Relaxed structures from a DFT study of SiH3OCH3 adsorbed on Si-terminated TaSi2(10-12)

They can include metastable forms and reference structures, such as a clean host or a free molecule. Learned potentials proposed many of the starting structures, and made any amorphous part.

A slab (CH6OSi61Ta27), relaxed in rev-vdW-DF2 with the first 45 atoms held:
96
Lattice="14.3049 0 0 -4.6427 10.6756 0 0 0 25" pbc="T T F"
Si 10.787 1.638 6
Si 6.519 2.264 6.038
Si -0.298 5.197 6
Si 9.74 5.822 6.038
Si 2.923 8.755 6
Si -1.344 9.381 6.038
Si 13.721 0.529 6.488
Si 2.636 4.087 6.488
Si 5.857 7.646 6.488
Ta 8.317 0.564 6.88
Si 4.068 1.101 6.86
Ta 11.538 4.123 6.88
Si 7.289 4.66 6.86
Ta 0.454 7.681 6.88
Si 10.509 8.218 6.86
Ta 0.257 3.004 7.31
Ta 3.478 6.563 7.31
Ta 6.698 10.121 7.31
Ta 1.67 0.107 7.74
Ta 4.891 3.665 7.74
Ta 8.112 7.224 7.74
Si 9.069 3.049 7.759
Si -2.015 6.607 7.759
Si 1.205 10.166 7.759
Si 12.182 1.921 8.132
Si 1.098 5.48 8.132
Si 4.319 9.038 8.132
Si 6.761 2.045 8.581
Si 2.493 2.671 8.62
Si 9.981 5.604 8.581
Si 5.714 6.229 8.62
Si -1.103 9.162 8.581
Si 8.935 9.788 8.62
Si 9.695 0.936 9.069
Si -1.389 4.494 9.069
Si 1.831 8.053 9.069
Si 0.042 1.508 9.442
Si 3.263 5.067 9.442
Si 6.483 8.625 9.442
Ta 4.291 0.971 9.461
Ta 7.512 4.53 9.461
Ta 10.733 8.088 9.461
Ta 10.536 3.411 9.891
Ta -0.548 6.97 9.891
Ta 2.672 10.528 9.891
Ta 11.951 0.522 10.303
Si 5.041 3.439 10.305
Ta 0.861 4.075 10.307
Si 8.287 7.005 10.343
Ta 4.083 7.636 10.295
Si -2.825 10.571 10.314
Si 8.178 2.328 10.69
Si 11.4 5.856 10.743
Si 0.321 9.449 10.685
Si 12.763 3.098 11.196
Si 5.911 6.007 11.203
Si 1.698 6.639 11.162
Si 9.13 9.553 11.248
Si 4.915 10.206 11.171
Si 2.702 2.464 11.262
Si 5.651 1.363 11.705
Si 8.885 4.92 11.725
Si -2.185 8.481 11.65
Ta 0.279 1.423 12.019
Ta 3.51 4.967 12.019
Ta 6.71 8.525 12.024
Si 10.414 1.922 12.204
Si -0.68 5.473 12.238
Si 2.554 9.037 12.196
Ta 3.342 0.237 12.384
Ta 6.537 3.789 12.372
Ta 9.772 7.369 12.541
Ta 7.908 0.903 12.827
Ta 0.084 8.052 12.828
Si 12.194 0.239 12.949
Si 4.361 7.368 12.936
Si 1.139 3.837 12.951
Ta 11.121 4.471 12.982
Si 4.163 2.671 13.242
Si 7.258 6.22 13.217
Si -3.65 9.865 13.159
Si 12.77 2.589 13.588
Si 8.812 3.242 13.578
Si 1.711 6.225 13.566
Si -2.129 7.023 13.562
Si 4.866 9.736 13.573
Si 1.021 10.432 13.613
H 9.305 7.973 14.251
O 10.991 5.097 15.139
Si 9.951 6.54 15.065
H 8.701 5.985 15.691
H 10.585 7.402 16.117
H 9.995 3.631 16.242
H 11.79 3.571 16.273
C 10.917 4.237 16.288
H 10.924 4.856 17.197

A slab (CH6OSi61Ta27), relaxed in rev-vdW-DF2 with the first 45 atoms held:
96
Lattice="14.3049 0 0 -4.6427 10.6756 0 0 0 25" pbc="T T F"
Si 10.787 1.638 6
Si 6.519 2.264 6.038
Si -0.298 5.197 6
Si 9.74 5.822 6.038
Si 2.923 8.755 6
Si -1.344 9.381 6.038
Si 13.721 0.529 6.488
Si 2.636 4.087 6.488
Si 5.857 7.646 6.488
Ta 8.317 0.564 6.88
Si 4.068 1.101 6.86
Ta 11.538 4.123 6.88
Si 7.289 4.66 6.86
Ta 0.454 7.681 6.88
Si 10.509 8.218 6.86
Ta 0.257 3.004 7.31
Ta 3.478 6.563 7.31
Ta 6.698 10.121 7.31
Ta 1.67 0.107 7.74
Ta 4.891 3.665 7.74
Ta 8.112 7.224 7.74
Si 9.069 3.049 7.759
Si -2.015 6.607 7.759
Si 1.205 10.166 7.759
Si 12.182 1.921 8.132
Si 1.098 5.48 8.132
Si 4.319 9.038 8.132
Si 6.761 2.045 8.581
Si 2.493 2.671 8.62
Si 9.981 5.604 8.581
Si 5.714 6.229 8.62
Si -1.103 9.162 8.581
Si 8.935 9.788 8.62
Si 9.695 0.936 9.069
Si -1.389 4.494 9.069
Si 1.831 8.053 9.069
Si 0.042 1.508 9.442
Si 3.263 5.067 9.442
Si 6.483 8.625 9.442
Ta 4.291 0.971 9.461
Ta 7.512 4.53 9.461
Ta 10.733 8.088 9.461
Ta 10.536 3.411 9.891
Ta -0.548 6.97 9.891
Ta 2.672 10.528 9.891
Ta 11.951 0.517 10.299
Si 5.047 3.443 10.313
Ta 0.865 4.071 10.297
Si 8.266 7.004 10.326
Ta 4.08 7.637 10.295
Si -2.811 10.561 10.318
Si 8.18 2.324 10.694
Si 11.398 5.883 10.706
Si 0.319 9.439 10.692
Si 2.712 2.461 11.249
Si 12.769 3.087 11.166
Si 5.905 5.999 11.197
Si 1.696 6.645 11.17
Si 4.911 10.204 11.177
Si 9.104 9.55 11.287
Si 5.656 1.369 11.711
Si 8.869 4.909 11.698
Si -2.216 8.439 11.74
Ta 0.282 1.435 12.001
Ta 3.505 4.964 12.021
Ta 6.706 8.514 12.031
Si 10.401 1.916 12.209
Si -0.662 5.471 12.184
Si 2.545 9.038 12.201
Ta 3.348 0.232 12.373
Ta 6.549 3.792 12.394
Ta 9.764 7.306 12.496
Ta 7.914 0.917 12.84
Ta 11.137 4.463 12.845
Ta 0.057 8.033 12.839
Si 12.189 0.268 12.938
Si 1.134 3.832 12.938
Si 4.35 7.369 12.937
Si 4.146 2.663 13.248
Si 7.231 6.221 13.234
Si -3.647 9.918 13.19
Si 12.797 2.666 13.57
Si 8.876 3.291 13.615
Si 1.693 6.209 13.569
Si -2.137 6.808 13.632
Si 4.863 9.736 13.582
Si 1.013 10.429 13.608
H 9.174 6.444 14.075
Si 9.604 8.044 14.983
O -3.95 9.701 14.96
H 1.304 0.888 15.629
H 8.261 8.377 15.563
C 0.709 0.042 15.999
H 10.397 7.408 16.084
H 13.982 0.356 16.207
H -3.467 10.279 16.89

A slab (CH6OSi61Ta27), relaxed in rev-vdW-DF2 with the first 45 atoms held:
96
Lattice="14.3049 0 0 -4.6427 10.6756 0 0 0 25" pbc="T T F"
Si 10.787 1.638 6
Si 6.519 2.264 6.038
Si -0.298 5.197 6
Si 9.74 5.822 6.038
Si 2.923 8.755 6
Si -1.344 9.381 6.038
Si 13.721 0.529 6.488
Si 2.636 4.087 6.488
Si 5.857 7.646 6.488
Ta 8.317 0.564 6.88
Si 4.068 1.101 6.86
Ta 11.538 4.123 6.88
Si 7.289 4.66 6.86
Ta 0.454 7.681 6.88
Si 10.509 8.218 6.86
Ta 0.257 3.004 7.31
Ta 3.478 6.563 7.31
Ta 6.698 10.121 7.31
Ta 1.67 0.107 7.74
Ta 4.891 3.665 7.74
Ta 8.112 7.224 7.74
Si 9.069 3.049 7.759
Si -2.015 6.607 7.759
Si 1.205 10.166 7.759
Si 12.182 1.921 8.132
Si 1.098 5.48 8.132
Si 4.319 9.038 8.132
Si 6.761 2.045 8.581
Si 2.493 2.671 8.62
Si 9.981 5.604 8.581
Si 5.714 6.229 8.62
Si -1.103 9.162 8.581
Si 8.935 9.788 8.62
Si 9.695 0.936 9.069
Si -1.389 4.494 9.069
Si 1.831 8.053 9.069
Si 0.042 1.508 9.442
Si 3.263 5.067 9.442
Si 6.483 8.625 9.442
Ta 4.291 0.971 9.461
Ta 7.512 4.53 9.461
Ta 10.733 8.088 9.461
Ta 10.536 3.411 9.891
Ta -0.548 6.97 9.891
Ta 2.672 10.528 9.891
Ta 11.953 0.525 10.317
Si 5.039 3.44 10.306
Ta 0.862 4.075 10.302
Si 8.27 7.008 10.308
Ta 4.085 7.633 10.3
Si -2.813 10.566 10.305
Si 8.172 2.325 10.698
Si 11.396 5.893 10.721
Si 0.312 9.446 10.692
Si 12.8 3.096 11.138
Si 5.919 6.024 11.245
Si 1.695 6.64 11.168
Si 4.913 10.192 11.172
Si 2.706 2.462 11.253
Si 9.15 9.58 11.254
Si 5.641 1.365 11.722
Si 8.876 4.936 11.711
Si -2.207 8.493 11.692
Ta 0.291 1.407 12.018
Ta 3.506 4.966 12.028
Ta 6.73 8.526 12.028
Si 10.406 1.89 12.193
Si -0.681 5.485 12.204
Si 2.536 9.034 12.201
Ta 3.322 0.236 12.381
Ta 6.535 3.799 12.37
Ta 9.765 7.363 12.386
Ta 7.903 0.886 12.836
Ta 0.048 8.034 12.835
Si 1.137 3.828 12.932
Ta 11.138 4.473 12.93
Si 4.352 7.368 12.942
Si 12.204 0.239 12.95
Si 4.133 2.666 13.248
Si 7.344 6.233 13.228
Si -3.706 9.784 13.239
Si 12.788 2.54 13.549
Si 8.805 3.242 13.52
Si 1.682 6.212 13.572
Si -2.2 6.93 13.603
Si 4.871 9.729 13.577
Si 0.995 10.424 13.618
H 10.414 4.935 14.595
O 13.033 2.703 15.315
Si 11.73 4.029 15.415
H 0.2 1.337 15.817
C -0.679 1.802 16.283
H 10.779 3.283 16.297
H -1.862 5.04 16.255
H 12.891 1.036 16.567
H -0.38 2.397 17.154

A slab (CH6OSi61Ta27), relaxed in rev-vdW-DF2 with the first 45 atoms held:
96
Lattice="14.3049 0 0 -4.6427 10.6756 0 0 0 25" pbc="T T F"
Si 10.787 1.638 6
Si 6.519 2.264 6.038
Si -0.298 5.197 6
Si 9.74 5.822 6.038
Si 2.923 8.755 6
Si -1.344 9.381 6.038
Si 13.721 0.529 6.488
Si 2.636 4.087 6.488
Si 5.857 7.646 6.488
Ta 8.317 0.564 6.88
Si 4.068 1.101 6.86
Ta 11.538 4.123 6.88
Si 7.289 4.66 6.86
Ta 0.454 7.681 6.88
Si 10.509 8.218 6.86
Ta 0.257 3.004 7.31
Ta 3.478 6.563 7.31
Ta 6.698 10.121 7.31
Ta 1.67 0.107 7.74
Ta 4.891 3.665 7.74
Ta 8.112 7.224 7.74
Si 9.069 3.049 7.759
Si -2.015 6.607 7.759
Si 1.205 10.166 7.759
Si 12.182 1.921 8.132
Si 1.098 5.48 8.132
Si 4.319 9.038 8.132
Si 6.761 2.045 8.581
Si 2.493 2.671 8.62
Si 9.981 5.604 8.581
Si 5.714 6.229 8.62
Si -1.103 9.162 8.581
Si 8.935 9.788 8.62
Si 9.695 0.936 9.069
Si -1.389 4.494 9.069
Si 1.831 8.053 9.069
Si 0.042 1.508 9.442
Si 3.263 5.067 9.442
Si 6.483 8.625 9.442
Ta 4.291 0.971 9.461
Ta 7.512 4.53 9.461
Ta 10.733 8.088 9.461
Ta 10.536 3.411 9.891
Ta -0.548 6.97 9.891
Ta 2.672 10.528 9.891
Si 5.044 3.446 10.302
Ta 0.863 4.071 10.291
Si 8.258 7.007 10.332
Ta 4.079 7.627 10.292
Si -2.804 10.564 10.315
Ta 11.958 0.506 10.352
Si 8.186 2.318 10.691
Si 11.403 5.881 10.703
Si 0.32 9.433 10.689
Si 2.72 2.46 11.236
Si 12.757 3.085 11.166
Si 1.688 6.632 11.163
Si 9.182 9.593 11.211
Si 4.926 10.204 11.189
Si 5.898 6.01 11.262
Si 5.663 1.364 11.7
Si 8.902 4.891 11.675
Si -2.206 8.433 11.721
Ta 0.301 1.462 11.979
Ta 3.493 4.956 12.026
Ta 6.719 8.499 12.127
Si -0.684 5.489 12.205
Si 2.526 9.049 12.179
Si 10.399 1.911 12.253
Ta 3.364 0.23 12.37
Ta 6.547 3.763 12.363
Ta 9.705 7.36 12.454
Ta 7.909 0.913 12.842
Ta 11.139 4.477 12.849
Ta 0.043 8.033 12.842
Si 1.127 3.855 12.927
Si 4.286 7.376 12.934
Si 12.285 0.395 12.999
Si 4.135 2.656 13.242
Si 7.384 6.077 13.221
Si -3.563 9.946 13.171
Si 12.932 2.818 13.584
Si 8.868 3.308 13.623
Si 1.695 6.231 13.568
Si -2.212 6.856 13.63
Si 4.81 9.71 13.594
Si 1.013 10.43 13.61
H 6.832 8.233 13.954
Si 8.373 8.987 14.232
H 9.201 7.514 14.3
O 10.055 9.745 14.812
H -0.221 0.923 15.595
H 7.859 8.999 15.639
C 0.474 0.102 15.83
H 1.505 0.479 15.852
H -4.433 10.312 16.787
